Relaxed surfaces of SeGaSi2SLi (P-3m1)

Miller indices refer to the conventional cell with roughly a = 3.9 Å, c = 19.0 Å. A slab's termination, or an adsorbate's site, needn't be the most stable one. Unless it was free, the lattice is the bulk crystal's, which may come from another functional.

A (0001) slab (2 Ga, 2 Li, 2 S, 2 Se and 4 Si atoms), relaxed in r2SCAN+rVV10:
12
Lattice="3.8599 0 0 -1.9299 3.3428 0 0 0 30.0588" pbc="T T F"
Se 1.93 1.114 7.029
Ga 0 2.229 8.143
Si 0 2.229 10.547
Si 1.93 1.114 11.327
S 1.93 1.114 13.471
Li 0 2.229 14.04
Li 1.93 1.114 16.019
S 0 2.229 16.588
Si 0 2.229 18.732
Si 1.93 1.114 19.512
Ga 1.93 1.114 21.915
Se 0 2.229 23.03
